Relaxed structures: amorphous Si65N25H10 at 2.596 g/cm³

A learned potential made each cell by melting and quenching, and DFT then relaxed it at 0 K.

A cell of the glass, at a fixed density (H11N27Si70), relaxed in r2SCAN+rVV10:
108
Lattice="11.4637 0 0 0 11.4637 0 0 0 11.4637" pbc="T T T"
N 3.764 3.166 0.267
Si 8.089 3.214 0.29
N 0.741 3.558 0.288
Si 5.103 4.362 0.422
Si 4.437 1.499 0.501
N 9.463 4.244 0.537
Si 7.706 8.826 0.525
Si 2.875 9.361 0.534
Si 9.981 9.584 0.611
Si 4.802 8.061 0.738
N 8.606 1.636 0.79
Si 0.372 1.949 0.963
N 6.613 3.646 1.048
Si 0.714 8.632 1.156
H 6.512 11.078 1.351
Si 9.626 5.514 1.717
Si 0.402 6.39 1.834
Si 3.493 11.224 1.76
Si 4.49 6.065 1.875
Si 9.844 1.459 2.022
Si 5.964 2.305 1.996
Si 7.992 7.255 2.146
Si 1.978 1.388 2.416
H 4.932 3.072 2.726
Si 10.156 10.632 2.708
Si 6.513 0.202 2.77
Si 2.442 5.45 2.801
Si 0.781 9.588 3.347
Si 6.097 6.752 3.487
Si 2.709 3.161 3.72
Si 9.278 4.609 3.821
Si 4.728 10.623 3.771
Si 11.286 6.985 3.973
Si 8.274 11.061 4.011
Si 9.359 2.374 4.077
Si 9.133 7.737 4.099
H 3.539 8.144 4.114
Si 1.368 0.161 4.211
H 5.815 4.215 4.228
Si 2.597 7.061 4.496
N 4.012 2.349 4.644
N 1.045 8.146 4.635
Si 7.794 5.965 4.913
Si 5.713 8.706 4.886
Si 3.558 0.686 5.045
Si 5.542 3.03 5.077
Si 11.152 5.023 5.074
Si 10.918 1.037 5.209
Si 7.48 1.606 5.213
Si 8.012 9.21 5.383
Si 1.38 3.596 5.523
N 3.111 6.458 6.036
H 0.336 10.093 6.228
Si 9.488 11.003 6.18
Si 0.774 8.693 6.336
H 8.721 3.591 6.509
N 5.156 8.392 6.569
Si 0.692 1.881 6.894
Si 8.232 4.931 6.935
Si 2.45 5.074 6.881
N 8.033 8.61 7.038
Si 2.659 0.69 7.117
Si 11.041 6.032 7.083
Si 3.672 7.685 7.136
N 10.938 7.806 7.062
N 2.313 8.771 7.111
Si 5.394 3.782 7.285
Si 8.114 1.024 7.382
Si 6.446 8.871 7.682
N 3.803 4.393 7.863
N 6.766 4.706 7.866
N 9.576 5.534 7.872
N 1.11 5.647 7.892
Si 9.588 8.634 7.857
H 5.444 2.497 8.068
H 10.06 10.027 8.132
Si 2.192 10.151 8.186
Si 6.57 11.098 8.477
H 0.761 10.168 8.61
N 3.906 6.992 8.721
Si 3.453 2.017 8.808
N 6.36 7.952 9.118
Si 0.382 1.983 9.157
Si 8.903 2.186 9.283
Si 3.945 5.386 9.317
N 9.315 7.872 9.355
Si 9.569 6.174 9.455
N 2.014 2.499 9.645
N 10.466 2.963 9.632
Si 6.954 4.691 9.581
Si 1.162 6.083 9.579
H 1.324 7.537 9.787
Si 4.792 8.02 9.869
Si 3.657 10.034 9.918
Si 4.942 0.512 9.951
N 7.717 3.21 10.054
Si 7.73 7.634 10.089
N 5.349 4.894 10.226
N 11.05 5.664 10.221
N 8.012 5.904 10.159
N 2.5 5.191 10.279
Si 0.155 0.303 10.728
H 1.285 10.822 10.811
Si 8.696 0.506 10.869
Si 10.789 4.1 10.909
Si 6.803 10.724 10.898
N 10.111 10.94 10.944
Si 2.278 3.609 10.952

A cell of the glass, at a fixed density (H11N27Si71), relaxed in r2SCAN+rVV10:
109
Lattice="11.5091 0 0 0 11.5091 0 0 0 11.5091" pbc="T T T"
Si 0.637 1.585 0.032
Si 4.169 8.193 -0.001
Si 8.012 7.806 0.053
N 7.591 2.677 0.235
Si 3.686 4.166 0.212
Si 0.866 9.22 0.369
N 4.801 2.881 0.599
Si 10.336 10.29 0.738
Si 10.894 3.391 0.807
Si 7.949 5.691 0.871
Si 5.889 11.017 0.927
N 6.32 5.097 1.171
Si 6.307 3.362 1.294
Si 0.289 5.465 1.395
N 4.603 7.565 1.649
N 3.635 4.929 1.785
Si 9.194 8.671 1.837
Si 1.881 0.706 1.908
Si 5.037 5.938 2.062
Si 9.806 0.465 2.175
Si 3.926 10.895 2.225
Si 7.566 11.487 2.404
Si 9.762 5.812 2.536
Si 3.538 8.559 2.62
Si 2.193 4.852 2.716
Si 1.234 8.852 2.668
Si 10.56 2.555 2.917
N 6.314 2.989 3.002
Si 1.508 2.642 3.216
Si 10.757 7.749 3.37
Si 7.813 9.484 3.51
N 5.701 5.808 3.649
Si 6.681 1.459 3.829
Si 1.086 11.022 3.796
H 8.207 6.774 3.927
N 6.454 8.542 4.01
Si 9.335 4.166 4.117
Si 6.115 4.217 4.214
N 2.77 5.347 4.278
N 3.825 8.217 4.296
Si 10.303 11.256 4.321
Si 6.818 6.895 4.399
Si 4.799 0.078 4.523
N 2.418 2.445 4.736
N 7.743 4.396 4.833
Si 5.12 9.235 4.84
Si 9.62 9.134 4.858
Si 3.019 6.908 5.087
Si 2.579 0.746 5.247
Si 8.653 1.271 5.265
Si 3.159 3.945 5.263
N 4.944 3.758 5.442
H 1.653 7.365 5.369
H 0.151 5.719 5.681
Si 10.614 4.712 5.948
N 6.805 6.498 6.134
Si 7.755 5.056 6.44
H 0.11 7.946 6.376
N 3.946 6.631 6.508
N 5.366 8.934 6.504
N 11.357 3.274 6.659
N 2.454 4.41 6.771
Si 5.393 0.377 6.906
Si 10.074 2.104 6.898
Si 5.491 7.286 6.935
N 2.273 0.49 6.963
Si 9.101 9.747 7.008
Si 5.43 3.387 7.09
N 9.358 5.262 7.074
Si 7.729 0.07 7.162
N 7.122 3.675 7.336
Si 10.841 11.501 7.344
N 4.686 1.879 7.512
Si 3.482 5.457 7.646
Si 2.151 10.276 7.643
Si 1.106 3.851 7.688
Si 0.671 8.445 7.666
Si 4.456 9.874 7.65
N 4.868 4.613 8.123
Si 3.059 1.526 8.174
Si 8.407 2.942 8.254
H 5.64 7.245 8.394
N 0.242 5.182 8.482
Si 9.986 5.252 8.733
N 2.004 2.796 8.759
Si 10.175 8.83 8.77
H 4.771 9.165 8.916
H 7.103 5.906 9.082
N 2.836 6.077 9.089
Si 1.188 6.561 9.101
H 7.522 2.034 9.168
Si 5.853 5.16 9.44
N 9.128 3.915 9.5
Si 11.435 0.484 9.591
Si 7.519 10.936 9.561
H 4.695 10.968 9.734
Si 3.45 0.242 10.045
Si 1.622 10.442 10.018
H 6.323 3.941 10.116
Si 9.695 7.083 10.126
Si 9.704 10.611 10.13
Si 4.011 6.118 10.415
Si 1.912 3.167 10.491
H 1.025 4.342 10.483
Si 7.006 1.441 10.62
Si 6.278 9.283 10.885
Si 8.867 3.818 11.242
Si 0.28 7.066 11.194
Si 4.885 1.389 11.296

A cell of the glass, at a fixed density (H11N27Si70), relaxed in r2SCAN+rVV10:
108
Lattice="11.4637 0 0 0 11.4637 0 0 0 11.4637" pbc="T T T"
Si 10.961 2.279 0.158
Si 4.114 5.357 0.161
H 10.686 5.959 0.313
Si 1.828 5.108 0.496
Si 9.328 6.218 1.047
Si 1.48 2.907 1.111
N 9.584 2.044 1.215
Si 8.458 3.317 1.317
Si 10.258 9.991 1.288
Si 2.164 11.008 1.364
Si 0.644 8.457 1.73
Si 3.41 8.855 1.785
N 9.08 4.783 1.967
Si 6.824 8.449 1.989
H 4.825 9.39 2.019
Si 4.16 0.779 2.141
Si 9.49 0.596 2.211
H 7.394 2.86 2.349
Si 9.168 8.156 2.304
Si 1.069 6.213 2.382
Si 4.516 4.768 2.483
N 7.774 0.428 2.639
Si 6.414 1.541 2.858
N 1.615 2.995 2.872
Si 3.282 6.799 3.072
Si 3.309 2.743 3.188
Si 0.815 0.061 3.328
Si 7.058 10.405 3.269
N 10.75 0.916 3.377
Si 0.737 4.287 3.71
Si 9.305 4.829 3.726
Si 0.949 9.297 3.934
Si 6.343 5.147 3.951
Si 6.025 7.463 4.003
Si 4.763 10.865 4.017
N 10.591 3.716 4.118
N 7.81 4.217 4.327
Si 9.444 7.153 4.392
N 6.2 2.005 4.554
Si 10.512 2.062 4.679
N 7.984 10.113 4.709
Si 3.118 9.376 4.849
N 3.176 2.192 5.003
N 8.894 1.657 5.115
Si 7.578 2.765 5.235
N 1.574 4.628 5.167
Si 1.714 0.981 5.264
Si 4.837 1.304 5.383
Si 3.783 7.197 5.375
Si 11.383 7.835 5.433
Si 7.689 8.477 5.353
H 10.288 10.95 5.413
Si 8.883 11.394 5.499
Si 4.745 5 5.582
Si 1.61 6.285 5.787
Si 2.902 3.771 5.908
N 0.231 1.712 5.961
H 9.244 4.991 6.559
Si 2.51 10.752 6.638
N 7.289 3.234 6.839
N 5.074 1.457 7.094
N 7.596 8.652 7.105
N 8.439 11.282 7.12
Si 8.075 4.673 7.407
N 6.95 5.946 7.546
Si 10.879 8.68 7.582
Si 11.444 1.193 7.687
Si 5.344 5.297 7.753
Si 8.776 9.741 7.814
Si 6.225 2.455 7.942
H 10.899 3.991 7.93
Si 4.001 7.223 7.9
Si 3.795 0.621 8.006
Si 1.897 6.237 8.082
Si 2.396 4.008 8.211
Si 0.745 10.501 8.179
Si 7.432 7.406 8.271
N 9.932 1.723 8.48
Si 8.573 0.631 8.616
N 5.473 3.771 8.749
H 8.801 7.175 8.798
Si 1.919 1.878 8.901
Si 10.012 3.387 8.959
N 8.593 4.351 9.009
N 7.176 1.548 9.08
Si 0.152 7.154 9.242
N 8.746 10.516 9.411
Si 4.914 8.506 9.581
N 6.57 7.961 9.672
Si 4.067 3.907 9.802
Si 4.226 10.711 9.831
H 6.319 5.395 10.04
H 10.159 8.516 10.214
Si 7.621 4.851 10.372
Si 1.906 10.428 10.384
N 10.737 3.626 10.506
Si 0.076 5.191 10.508
H 11.066 1.027 10.83
Si 6.963 1.806 10.783
Si 9.156 9.497 10.77
Si 1.465 8.179 10.934
Si 3.035 2.126 10.984
N 8.181 6.253 11.248
Si 7.463 7.887 11.17
Si 3.697 7.635 11.299
Si 4.9 0.827 11.411
H 7.91 0.825 11.361
N 7.522 3.411 11.352

A cell of the glass, at a fixed density (H11N27Si71), relaxed in r2SCAN+rVV10:
109
Lattice="11.5091 0 0 0 11.5091 0 0 0 11.5091" pbc="T T T"
Si 9.995 0.677 0.137
N 6.852 3.244 0.073
N 6.957 0.391 0.536
N 11.403 6.118 0.519
Si 7.702 10.335 0.546
H 4.154 6.977 0.616
N 4.414 9.533 0.608
Si 3.798 11.162 0.704
Si 1.562 6.53 0.769
Si 10.064 7.105 0.819
N 1.915 8.233 0.948
Si 0.574 9.297 0.878
Si 5.481 3.213 1.142
Si 3.618 8.194 1.263
Si 5.583 0.922 1.543
Si 7.161 6.34 1.515
N 10.663 8.543 1.549
Si 0.308 3.245 1.632
Si 2.518 2.455 1.782
H 6.578 7.672 1.782
N 0.706 10.749 1.839
N 8.887 6.379 1.922
Si 2.191 0.114 2.195
N 7.911 9.797 2.194
Si 10.16 1.757 2.277
N 1.975 5.855 2.293
Si 9.531 9.312 2.625
Si 5.908 4.854 2.836
N 3.961 7.802 2.901
Si 10.908 11.08 2.961
Si 0.664 4.994 3.055
Si 3.15 6.375 3.428
Si 8.324 2.504 3.536
N 4.277 5.054 3.496
Si 6.709 10.092 3.47
N 11.144 6.242 3.64
Si 9.452 6.553 3.552
Si 6.571 0.903 3.657
Si 3.686 3.383 3.671
Si 4.578 9.169 3.757
N 9.251 8.239 3.932
Si 2.935 10.69 4.182
H 0.234 10.838 4.387
Si 9.991 1.007 4.571
Si 1.687 3.751 4.716
Si 6.959 5.293 4.868
N 8.668 5.716 4.857
N 2.244 6.775 4.888
Si 0.5 6.857 5.032
Si 5.135 2.083 5.075
N 0.09 8.496 5.28
Si 0.362 2.053 5.383
Si 9.877 8.769 5.428
Si 1.068 9.887 5.413
Si 6.038 9.091 5.565
H 9.599 10.186 5.691
Si 3.79 0.389 5.913
Si 8.722 2.65 6.049
Si 5.599 6.894 5.971
Si 6.592 3.518 6.318
N 11.172 6.001 6.293
H 7.257 11.376 6.254
Si 9.447 6.128 6.386
Si 3.21 6.711 6.381
N 9.173 7.806 6.647
Si 1.858 1.125 6.834
Si 2.544 4.511 6.761
Si 4.547 10.067 7.115
Si 8.009 0.745 7.198
Si 10.707 2.766 7.287
Si 0.338 4.772 7.304
H 7.462 9.593 7.353
H 8.888 5.345 7.497
Si 0.575 10.888 7.475
Si 8.399 8.61 7.926
Si 2.962 8.456 8.017
Si 2.685 2.748 8.192
Si 6.084 6.643 8.22
Si 9.884 11.208 8.182
Si 6.264 4.385 8.492
N 7.52 7.458 8.843
N 9.484 9.596 8.826
H 9.705 3.536 8.905
Si 6.445 1.185 8.957
Si 4.749 2.803 9.157
Si 4.955 10.954 9.188
H 10.288 0.445 9.393
Si 0.883 5.522 9.377
Si 1.426 9.843 9.396
H 0.329 6.915 9.488
Si 4.321 7.329 9.545
Si 2.861 0.11 10.107
Si 1.644 2.233 10.223
Si 9.504 3.576 10.385
Si 10.014 9.349 10.432
Si 2.884 5.681 10.515
Si 7.711 7.593 10.535
Si 7.423 4.546 10.575
Si 5.294 9.19 10.653
N 0.224 9.473 10.658
N 9.108 1.939 10.895
N 9.365 7.791 10.906
Si 7.404 1.696 10.985
N 6.967 9.059 11.104
Si 3.614 3.512 11.215
Si 11.412 4.495 11.24
H 11.419 0.687 11.27
N 7.13 6.129 11.281
N 9.29 10.618 11.426

A cell of the glass, at a fixed density (H10N28Si71), relaxed in r2SCAN+rVV10:
109
Lattice="11.53 0 0 0 11.53 0 0 0 11.53" pbc="T T T"
Si 6.753 9.673 0.142
Si 3.394 5.305 0.241
Si 10.398 8.815 0.198
Si 3.114 8.858 0.333
Si 1.023 9.969 0.423
Si 9.984 11.308 0.472
Si 10.084 2.259 0.847
Si 5.509 5.206 1.221
Si 10.838 6.739 1.357
Si 4.492 0.341 1.542
Si 8.794 5.582 1.462
Si 7.793 1.834 1.611
Si 1.505 5.595 1.769
Si 1.811 3.296 1.876
Si 6.355 9.069 2.31
Si 5.997 3.292 2.433
H 9.074 4.406 2.367
Si 6.877 6.695 2.395
Si 4.084 8.457 2.401
Si 0.892 11.181 2.419
Si 3.835 2.382 2.547
Si 0.165 1.873 2.603
Si 8.706 0.024 2.898
Si 3.119 10.697 3.023
Si 6.196 11.518 3.119
Si 10.231 7.907 3.303
Si 2.911 6.675 3.352
Si 8.316 9.285 3.48
Si 0.175 9.576 3.9
N 3.553 1.995 4.259
H 8.721 3.8 4.288
H 10.547 3.944 4.28
Si 2.366 8.728 4.289
Si 4.365 0.455 4.502
Si 11.378 2.774 4.688
Si 6.306 3.85 4.687
Si 6.823 6.644 4.709
H 0.265 5.7 4.776
Si 9.195 0.656 5.049
Si 3.784 5.351 5.017
N 8.12 3.897 5.118
Si 10.685 6.604 5.172
Si 2.897 3.157 5.345
N 5.641 5.365 5.363
Si 7.06 8.826 5.453
H 1.827 0.691 5.568
N 1.183 3.467 5.601
N 10.466 1.706 5.702
Si 8.658 5.588 5.801
Si 7.787 2.234 5.886
N 6.109 2.61 5.858
Si 11.059 10.191 6.023
N 9.422 10.827 6.109
N 4.76 0.254 6.18
Si 2.794 9.387 6.495
N 3.643 5.955 6.642
Si 5.657 10.381 6.648
Si 1.452 11.275 6.649
Si 4.966 1.832 6.904
N 3.483 2.665 6.906
Si 11.475 8.083 6.851
N 8.079 8.512 6.91
N 1.714 8.085 6.951
Si 0.733 4.052 7.24
Si 5.257 5.678 7.186
N 4.374 9.309 7.261
Si 10.094 2.076 7.371
Si 8.516 10.111 7.389
N 8.363 1.977 7.47
N 10.556 3.748 7.456
N 8.458 5.672 7.545
Si 2.422 6.662 7.579
N 7.008 10.979 7.618
N 1.048 5.653 7.826
H 5.545 4.434 7.908
N 5.987 7.025 7.981
Si 7.73 7.216 8.032
Si 2.341 2.793 8.253
Si 7.268 1.001 8.414
N 5.72 1.759 8.443
N 10.867 7.672 8.411
Si 9.438 4.571 8.548
Si 4.753 8.185 8.543
Si 1.025 0.849 8.616
N 10.793 1.148 8.625
N 9.543 10.159 8.762
N 3.392 7.184 8.909
Si 0.076 6.29 9.12
H 8.595 3.585 9.216
Si 9.885 8.623 9.447
N 8.386 7.74 9.502
Si 9.799 0.116 9.66
N 8.146 0.785 9.836
N 10.479 5.177 9.783
H 7.239 4.947 9.923
Si 5.059 2.087 10.039
Si 3.246 3.513 10.24
N 1.118 6.8 10.328
Si 2.788 7.066 10.517
Si 4.846 9.556 10.459
Si 1.675 0.318 10.741
Si 4.028 0.171 10.776
H 6.221 2.507 10.867
H 0.592 7.286 11.054
Si 1.328 2.629 11.242
Si 7.97 7.769 11.2
Si 11.035 4.258 11.268
Si 7.214 5.547 11.285
Si 7.775 0.223 11.452

A cell of the glass, at a fixed density (H11N27Si70), relaxed in r2SCAN+rVV10:
108
Lattice="11.4637 0 0 0 11.4637 0 0 0 11.4637" pbc="T T T"
H 7.169 11.148 0.034
Si 8.077 4.94 0.129
Si 0.897 7.206 0.113
N 4.396 6.39 0.369
H 2.576 4.634 0.577
N 4.996 9.293 0.608
Si 1.385 10.048 0.596
Si 9.037 1.753 0.68
Si 1.78 2.345 0.67
Si 10.059 3.829 0.655
Si 7.48 7.204 0.685
N 4.922 0.655 0.811
N 7.308 2.053 0.775
N 4.844 3.484 0.769
H 0.901 1.175 1.007
Si 3.905 4.912 1.121
Si 6.566 3.566 1.193
Si 9.049 8.831 1.241
Si 3.993 2.029 1.342
Si 4.823 7.753 1.418
Si 5.365 10.637 1.601
Si 0.499 3.938 1.926
N 6.372 7.345 2.129
Si 0.786 6.281 2.255
N 1.571 10.115 2.345
Si 9.559 0.3 2.4
Si 7.661 10.381 2.472
N 3.603 8.002 2.581
Si 10.264 7.584 2.836
N 6.415 3.821 2.885
N 3.875 5.081 2.88
N 4.325 10.706 2.963
N 4.11 2.135 3.071
Si 3.056 9.57 3.153
Si 2.899 6.538 3.32
Si 0.29 10.963 3.295
Si 4.813 3.672 3.563
H 6.236 0.826 3.677
Si 4.758 0.697 3.775
Si 9.327 2.075 3.833
Si 0.087 2.605 3.806
Si 7.86 3.91 3.844
Si 8.745 6.105 3.85
Si 6.778 7.473 3.874
N 0.878 1 4.022
Si 10.871 9.141 4.58
Si 7.167 9.657 4.663
N 2.851 9.411 4.863
H 2.648 4.939 4.988
N 5.1 3.303 5.225
Si 2.645 7.72 5.333
Si 10.437 5.828 5.405
N 4.408 0.433 5.48
H 5.202 5.337 5.502
Si 1.473 1.072 5.694
Si 5.469 6.763 5.714
Si 9.299 0.885 5.816
Si 6.761 3.409 5.84
Si 9.126 10.046 5.842
N 2.567 2.429 5.909
Si 11.372 3.775 5.859
Si 0.429 7.566 5.948
Si 2.148 4.106 6.112
Si 2.945 10.713 6.051
Si 4.222 2.159 6.179
Si 5.842 10.935 6.213
N 3.913 7.299 6.406
Si 7.227 1.318 6.645
Si 11.092 1.726 6.97
H 1.401 9.719 7.038
Si 9.382 6.119 7.372
H 0.133 7.837 7.387
N 2.915 4.822 7.518
Si 7.604 4.648 7.616
N 4.755 2.288 7.716
Si 3.54 6.454 7.849
Si 6.482 6.619 7.837
Si 4.284 10.456 8.035
Si 8.979 10.024 8.223
Si 1.361 10.386 8.444
Si 8.318 7.819 8.68
Si 10.984 5.388 8.849
N 4.982 6.416 8.755
Si 4.494 1.172 8.91
Si 7.47 1.397 8.89
N 2.409 7.236 8.868
N 8.592 0.044 9.137
Si 2.529 4.12 9.053
Si 0.151 1.469 9.184
Si 10.936 9.257 9.171
N 4.296 9.26 9.358
Si 8.254 3.563 9.538
Si 2.606 8.79 9.606
Si 1.541 6.032 9.749
N 5.988 1.182 9.795
Si 2.34 1.977 9.848
Si 10.547 3.447 9.894
H 6.638 10.04 9.983
Si 10.351 7.221 10.163
Si 9.808 0.452 10.338
Si 5.386 6.243 10.405
H 6.015 4.923 10.473
Si 5.623 9.107 10.463
N 6.454 7.569 10.734
N 1.971 8.598 11.266
Si 6.359 0.922 11.407
Si 10.59 10.045 11.379
H 2.165 11.123 11.377
